Relaxed point defects in MoN2 (P-6m2)

Each is one defect in a periodic cell, named by the atoms that it adds and removes. Nearby atoms may have rearranged, and its site needn't be the most stable one. Unless it was free, the lattice is the bulk crystal's, which may come from another functional.

Br in place of one N atom (BrMo24N47, charge +2), loosely relaxed in r2SCAN:
72
Lattice="5.8117 0 -7.7523 -2.9059 5.0331 -7.7523 2.9059 5.0331 7.7523" pbc="T T T"
Mo 2.903 4.974 -11.544
N 1.436 4.169 -10.366
N 4.365 4.177 -10.39
N 2.904 6.711 -10.301
N 1.431 4.193 -8.978
N 4.34 4.229 -9.011
N 2.905 6.709 -8.936
Mo 4.25 2.576 -7.857
Mo -0.008 5.036 -7.756
Mo 2.892 5.044 -7.738
Mo 4.359 7.532 -7.739
Mo 1.474 7.558 -7.737
N 2.869 1.687 -6.525
N -1.443 4.157 -6.524
N 1.433 4.198 -6.516
N 4.332 4.217 -6.521
N 0.031 6.724 -6.518
N 2.906 6.71 -6.503
N 5.815 6.693 -6.517
N 4.353 9.195 -6.52
Br 5.812 1.674 -6.431
N 2.905 1.689 -5.125
N -1.465 4.187 -5.125
N 1.441 4.201 -5.126
N 4.348 4.19 -5.123
N 0.003 6.72 -5.12
N 2.905 6.709 -5.121
N 5.808 6.696 -5.127
N 4.365 9.222 -5.122
N 5.816 1.674 -4.716
Mo 2.92 0.002 -3.89
Mo 1.447 2.519 -3.898
Mo -0.004 5.041 -3.891
Mo 2.907 5.044 -3.885
Mo 5.812 5.021 -3.891
Mo 1.469 7.545 -3.885
Mo 4.352 7.544 -3.886
Mo 4.315 2.552 -3.791
Mo -1.397 7.574 -3.792
N -0.002 1.678 -2.679
N 1.448 4.211 -2.665
N 5.798 6.697 -2.669
N 1.472 9.223 -2.667
N 2.888 1.682 -2.638
N 4.343 4.221 -2.614
N 7.277 4.21 -2.639
N 0.029 6.71 -2.614
N 2.906 6.71 -2.642
N -0.004 1.676 -1.297
N 2.94 1.677 -1.257
N 1.467 4.234 -1.28
N 7.246 4.16 -1.258
N 2.904 6.711 -1.255
N 5.764 6.705 -1.284
N 1.479 9.19 -1.283
N 4.364 4.211 -1.225
N 0.008 6.694 -1.226
Mo 1.551 2.58 -0.095
Mo 0.008 9.942 -0.1
Mo 0.006 5.026 -0.006
Mo 5.821 5.039 -0.005
Mo 2.918 5.054 -0.005
Mo 1.469 7.531 -0.007
Mo 4.34 7.549 -0.008
N 1.479 4.221 1.229
N 4.371 4.208 1.237
N 2.905 6.712 1.232
N 1.465 4.188 2.627
N 4.371 4.199 2.626
N 2.905 6.711 2.616
Mo 2.917 5.042 3.856
Mo 1.457 7.54 3.855

Br in place of one N atom (BrMo24N47), loosely relaxed in r2SCAN:
72
Lattice="5.8117 0 -7.7523 -2.9059 5.0331 -7.7523 2.9059 5.0331 7.7523" pbc="T T T"
Mo 2.943 5.006 -11.542
N 1.451 4.181 -10.379
N 4.379 4.192 -10.402
N 2.939 6.724 -10.262
N 1.429 4.199 -8.988
N 4.36 4.271 -9.026
N 2.887 6.717 -8.907
Mo 4.205 2.579 -7.962
Mo -0.015 5.042 -7.758
Mo 2.884 5.045 -7.74
Mo 4.353 7.53 -7.73
N 2.831 1.691 -6.544
N -1.461 4.177 -6.537
N 1.431 4.195 -6.522
N 4.324 4.199 -6.543
N -0.007 6.722 -6.5
N 2.895 6.707 -6.501
N 5.816 6.696 -6.519
N 4.346 9.187 -6.523
Br 5.525 1.629 -6.39
N 2.91 1.693 -5.143
N -1.465 4.204 -5.131
N 1.452 4.2 -5.13
N 4.361 4.166 -5.138
N 0.022 6.726 -5.104
N 2.916 6.706 -5.123
N 5.813 6.698 -5.131
N 4.377 9.237 -5.125
N 6.033 1.707 -4.637
Mo 2.933 0.013 -3.892
Mo 1.47 2.525 -3.902
Mo 0.018 5.04 -3.887
Mo 2.92 5.029 -3.888
Mo 5.816 5.02 -3.9
Mo 1.5 7.549 -3.881
Mo 4.361 7.549 -3.896
Mo 4.387 2.534 -3.801
Mo -1.333 7.59 -3.732
N 0.016 1.688 -2.695
N 1.459 4.196 -2.653
N 5.782 6.695 -2.696
N 1.494 9.233 -2.668
N 2.911 1.692 -2.636
N 4.354 4.201 -2.623
N 7.284 4.241 -2.634
N 0.076 6.707 -2.593
N 2.921 6.702 -2.647
N -0.038 1.675 -1.313
N 1.449 4.201 -1.261
N 7.234 4.166 -1.257
N 2.894 6.695 -1.257
N 5.72 6.686 -1.314
N 1.49 9.199 -1.285
N 2.905 1.683 -1.244
N 4.346 4.194 -1.233
N 0.023 6.692 -1.211
Mo -0.009 9.959 -0.127
Mo 1.472 2.535 -0.038
Mo 4.346 2.524 0.024
Mo 0.007 5.02 -0.002
Mo 2.901 5.031 -0.005
Mo 5.797 5.031 -0.015
Mo 1.466 7.533 -0.006
Mo 4.315 7.543 -0.02
N 1.46 4.185 1.244
N 4.359 4.205 1.237
N 2.896 6.705 1.23
N 1.475 4.184 2.642
N 4.385 4.204 2.628
N 2.917 6.717 2.611
Mo 1.467 7.547 3.843
Mo 2.939 5.055 3.855

Br in place of one N atom (BrMo24N47, charge +1, atomic moments summing to 0.9 μB), loosely relaxed in r2SCAN:
72
Lattice="5.8117 0 -7.7523 -2.9059 5.0331 -7.7523 2.9059 5.0331 7.7523" pbc="T T T"
Mo 2.914 4.984 -11.533
N 1.439 4.17 -10.369
N 4.372 4.179 -10.396
N 2.915 6.714 -10.269
N 1.429 4.194 -8.98
N 4.346 4.239 -9.019
N 2.9 6.712 -8.912
Mo 4.248 2.573 -7.9
Mo -0.013 5.036 -7.757
Mo 2.89 5.043 -7.735
Mo 4.358 7.533 -7.731
Mo 1.459 7.559 -7.731
N 2.863 1.691 -6.536
N -1.455 4.169 -6.531
N 1.432 4.196 -6.519
N 4.331 4.205 -6.527
N 0.009 6.725 -6.515
N 2.901 6.709 -6.5
N 5.817 6.693 -6.518
N 4.355 9.199 -6.523
Br 5.71 1.666 -6.424
N 2.919 1.692 -5.132
N -1.47 4.199 -5.128
N 1.445 4.201 -5.128
N 4.354 4.176 -5.125
N -0.001 6.723 -5.114
N 2.908 6.708 -5.12
N 5.81 6.696 -5.128
N 4.373 9.232 -5.122
N 5.894 1.686 -4.636
Mo 2.925 0.005 -3.892
Mo 1.456 2.522 -3.904
Mo 0.001 5.04 -3.891
Mo 2.913 5.039 -3.886
Mo 5.811 5.02 -3.893
Mo 1.478 7.544 -3.886
Mo 4.354 7.545 -3.89
Mo 4.339 2.543 -3.783
Mo -1.374 7.581 -3.761
N 0.007 1.68 -2.696
N 1.451 4.205 -2.664
N 5.794 6.698 -2.681
N 1.479 9.225 -2.671
N 2.891 1.683 -2.638
N 4.346 4.216 -2.616
N 7.28 4.223 -2.638
N 0.046 6.708 -2.606
N 2.91 6.708 -2.646
N -0.013 1.676 -1.317
N 2.926 1.678 -1.254
N 1.462 4.221 -1.276
N 7.243 4.163 -1.258
N 2.901 6.706 -1.257
N 5.752 6.703 -1.296
N 1.48 9.193 -1.288
N 4.36 4.206 -1.226
N 0.013 6.694 -1.22
Mo 1.522 2.565 -0.086
Mo 0.003 9.955 -0.121
Mo 0.005 5.021 -0.005
Mo 2.913 5.047 -0.007
Mo 5.814 5.039 -0.009
Mo 1.469 7.532 -0.008
Mo 4.33 7.544 -0.014
N 1.471 4.204 1.231
N 4.368 4.209 1.236
N 2.903 6.709 1.229
N 1.464 4.179 2.632
N 4.376 4.2 2.626
N 2.91 6.712 2.611
Mo 2.923 5.044 3.85
Mo 1.463 7.544 3.845
